Relaxed crystal structures

NdFeSi (P4/nmm), relaxed in r2SCAN:
{"group": "P4/nmm", "origin": 2, "cell": {"a": 4.155, "c": 6.839}, "sites": [["Nd", "2c", 0.25, 0.25, 0.3227], ["Fe", "2a", 0.75, 0.25, 0], ["Si", "2c", 0.25, 0.25, 0.8178]]}

ZrCrFe (Cmcm), relaxed in r2SCAN:
{"group": "Cmcm", "cell": {"a": 5.068, "b": 8.933, "c": 8.361}, "sites": [["Zr", "8f", 0, 0.3318, 0.0609], ["Fe", "4a", 0, 0, 0], ["Fe", "4c", 0, 0.8327, 0.25], ["Cr", "8g", 0.2447, 0.5816, 0.25]]}

CrFeAl (P4/nmm), relaxed in r2SCAN:
{"group": "P4/nmm", "origin": 2, "cell": {"a": 3.013, "c": 8.522}, "sites": [["Cr", "2c", 0.25, 0.25, 0.0741], ["Fe", "2c", 0.25, 0.25, 0.4252], ["Al", "2c", 0.25, 0.25, 0.7365]]}

CrFeAl (P3m1), relaxed in r2SCAN:
{"group": "P3m1", "cell": {"a": 4.176, "c": 5.064}, "sites": [["Cr", "1a", 0, 0, 0], ["Cr", "1a", 0, 0, 0.4836], ["Fe", "1b", "1/3", "2/3", 0.1449], ["Fe", "1c", "2/3", "1/3", 0.7927], ["Al", "1b", "1/3", "2/3", 0.6607], ["Al", "1c", "2/3", "1/3", 0.2832]]}

ScMnFe (Cmcm), relaxed in r2SCAN:
{"group": "Cmcm", "cell": {"a": 5.069, "b": 8.853, "c": 8.288}, "sites": [["Sc", "8f", 0, 0.3316, 0.0618], ["Fe", "4a", 0, 0, 0], ["Fe", "4c", 0, 0.8384, 0.25], ["Mn", "8g", 0.2434, 0.584, 0.25]]}

ZrMnFe (P3m1), relaxed in r2SCAN:
{"group": "P3m1", "cell": {"a": 5.129, "c": 8.212}, "sites": [["Zr", "1b", "1/3", "2/3", 0.059], ["Zr", "1b", "1/3", "2/3", 0.4406], ["Zr", "1c", "2/3", "1/3", 0.5657], ["Zr", "1c", "2/3", "1/3", 0.9379], ["Mn", "1a", 0, 0, 1.0026], ["Mn", "3d", 0.8322, 0.1678, 0.2547], ["Fe", "1a", 0, 0, 0.5088], ["Fe", "3d", 0.1671, 0.8329, 0.75]]}

ZrMnFe (P-4m2), relaxed in r2SCAN:
{"group": "P-4m2", "cell": {"a": 5.091, "c": 7.142}, "sites": [["Zr", "1d", 0, 0, 0.5], ["Zr", "1b", 0.5, 0.5, 0], ["Zr", "2g", 0, 0.5, 0.2584], ["Mn", "4j", 0.2545, 0, 0.1251], ["Fe", "4k", 0.251, 0.5, 0.6226]]}
